Relaxed structures from a DFT study of Se on S's site at the I2 stacking fault on (0001) in CdS (P63mc)

They can include metastable forms and reference structures, such as a clean host or a free molecule. Learned potentials proposed many of the starting structures, and made any amorphous part.

A guest at one site (Cd96S95Se), relaxed in r2SCAN:
192
Lattice="12.4917 -7.2121 0 0 14.4242 0 -2.082 -1.202 27.0713" pbc="T T T"
Cd 6.26 -3.616 -0.001
Cd 10.416 -3.609 -0.001
Cd 4.235 -0.04 0.025
Cd 8.344 -0.007 0
Cd 12.49 0.018 -0.001
Cd 6.24 3.603 -0.001
Cd 10.395 3.596 -0.001
Cd 2.082 3.688 0.026
Cd 4.166 7.23 0
Cd 8.312 7.205 -0.001
Cd 12.421 7.172 0.026
Cd 2.082 10.826 -0.001
S 6.249 -3.607 2.548
S 10.412 -3.607 2.548
S 8.331 -0.001 2.548
S 6.244 3.605 2.548
S 10.407 3.605 2.548
S 0 7.216 2.548
S 4.164 7.216 2.548
S 8.325 7.211 2.548
S 2.082 10.821 2.548
S -0.013 -0.007 2.569
S 4.177 -0.007 2.568
S 2.082 3.621 2.569
Cd 10.4 -6.007 3.392
Cd 4.167 -2.413 3.392
Cd 8.33 -2.405 3.382
Cd 2.082 1.202 3.361
Cd 6.255 1.205 3.392
Cd 10.41 1.202 3.385
Cd -0.007 4.816 3.392
Cd 4.171 4.815 3.392
Cd 8.326 4.807 3.382
Cd 2.082 8.417 3.382
Cd 6.246 8.415 3.385
Cd -0.002 12.011 3.392
S 10.407 -6.008 5.938
S 4.164 -2.407 5.938
S 8.328 -2.404 5.931
S 2.082 1.202 5.917
S 6.249 1.204 5.938
S 10.41 1.203 5.933
S -0.002 4.81 5.938
S 4.167 4.81 5.938
S 8.328 4.809 5.931
S 2.082 8.414 5.931
S 6.246 8.415 5.933
S 0 12.017 5.938
Cd 6.248 -3.606 6.768
Cd 10.408 -3.605 6.77
Cd 0.003 0.002 6.759
Cd 4.161 0.002 6.759
Cd 8.33 -0.001 6.767
Cd 2.082 3.603 6.759
Cd 6.248 3.608 6.77
Cd 10.408 3.606 6.768
Cd 0.001 7.215 6.768
Cd 4.164 7.215 6.767
Cd 8.326 7.211 6.768
Cd 2.082 10.816 6.77
S 6.247 -3.606 9.315
S 10.41 -3.606 9.317
S 0.001 0.001 9.309
S 4.163 0.001 9.309
S 8.329 0 9.315
S 2.082 3.605 9.309
S 6.247 3.607 9.317
S 10.409 3.607 9.316
S 0.001 7.213 9.315
S 4.164 7.213 9.315
S 8.328 7.212 9.316
S 2.082 10.819 9.317
Cd 10.412 -6.011 10.144
Cd 4.165 -2.402 10.144
Cd 8.329 -2.404 10.147
Cd 2.082 1.202 10.143
Cd 6.245 1.201 10.142
Cd 10.41 1.203 10.146
Cd 0.002 4.808 10.144
Cd 4.162 4.808 10.142
Cd 8.328 4.808 10.148
Cd 2.083 8.415 10.147
Cd 6.246 8.414 10.146
Cd 0 12.023 10.144
S 10.411 -6.01 12.693
S 4.164 -2.403 12.693
S 8.329 -2.403 12.695
S 2.082 1.202 12.692
S 6.246 1.201 12.692
S 10.409 1.203 12.694
S 0.001 4.808 12.693
S 4.163 4.809 12.692
S 8.328 4.808 12.697
S 2.083 8.415 12.695
S 6.246 8.414 12.694
S 0 12.022 12.693
Cd 8.329 -4.808 13.526
Cd 2.082 -1.201 13.529
Cd 6.247 -1.202 13.529
Cd 10.411 -1.201 13.529
Cd 0 2.404 13.529
Cd 4.164 2.405 13.525
Cd 8.326 2.403 13.529
Cd 2.082 6.011 13.529
Cd 6.244 6.01 13.529
Cd 10.41 6.011 13.53
Cd 0 9.617 13.527
Cd 4.165 9.617 13.529
S 8.327 -4.807 16.075
S 2.083 -1.202 16.078
S 6.248 -1.203 16.077
S 10.41 -1.2 16.077
S 0 2.405 16.078
S 4.165 2.405 16.074
S 8.326 2.403 16.077
S 2.082 6.013 16.077
S 6.244 6.009 16.077
S 10.409 6.01 16.079
S 0 9.616 16.075
S 4.166 9.616 16.077
Cd 6.247 -3.606 16.916
Cd 10.408 -3.604 16.91
Cd 0 0.001 16.914
Cd 4.167 0.002 16.91
Cd 8.328 0 16.917
Cd 2.084 3.608 16.91
Cd 6.245 3.606 16.916
Cd 10.409 3.604 16.91
Cd 0 7.213 16.916
Cd 4.164 7.213 16.917
Cd 8.325 7.213 16.91
Cd 2.082 10.816 16.91
S 6.247 -3.606 19.464
S 10.404 -3.602 19.457
S 0 0 19.463
S 4.17 0.004 19.457
S 8.328 0 19.465
S 2.088 3.61 19.457
S 6.245 3.606 19.464
S 10.409 3.599 19.457
S 0 7.213 19.464
S 4.164 7.213 19.465
S 8.321 7.216 19.457
S 2.082 10.811 19.457
Cd 8.328 -4.808 20.3
Cd 2.091 -1.206 20.275
Cd 6.247 -1.203 20.298
Cd 10.41 -1.2 20.298
Cd 0 2.414 20.275
Cd 4.164 2.404 20.3
Cd 8.326 2.404 20.298
Cd 2.082 6.012 20.298
Cd 6.245 6.009 20.298
Cd 10.401 6.006 20.275
Cd 0 9.617 20.3
Cd 4.165 9.616 20.298
S 8.331 -4.809 22.849
S 2.098 -1.21 22.822
S 6.247 -1.204 22.846
S 10.412 -1.199 22.847
S 0 2.422 22.822
S 4.161 2.403 22.849
S 8.325 2.405 22.846
S 2.08 6.013 22.846
S 6.245 6.008 22.847
S 10.395 6.002 22.822
S 0 9.62 22.849
S 4.167 9.617 22.846
Cd 0 0 23.587
Cd 6.249 -3.607 23.684
Cd 10.412 -3.604 23.681
Cd 4.164 -0.002 23.681
Cd 8.328 0 23.677
Cd 2.08 3.608 23.681
Cd 6.243 3.605 23.684
Cd 10.407 3.608 23.681
Cd 0 7.216 23.684
Cd 4.164 7.213 23.677
Cd 8.328 7.21 23.681
Cd 2.084 10.82 23.681
S 6.252 -3.609 26.233
S 10.398 -3.583 26.23
Se 0 0 26.227
S 4.19 0 26.23
S 8.328 0.001 26.226
S 2.094 3.63 26.23
S 6.24 3.603 26.233
S 10.396 3.584 26.23
S 0 7.22 26.233
S 4.164 7.213 26.226
S 8.302 7.212 26.23
S 2.096 10.796 26.23
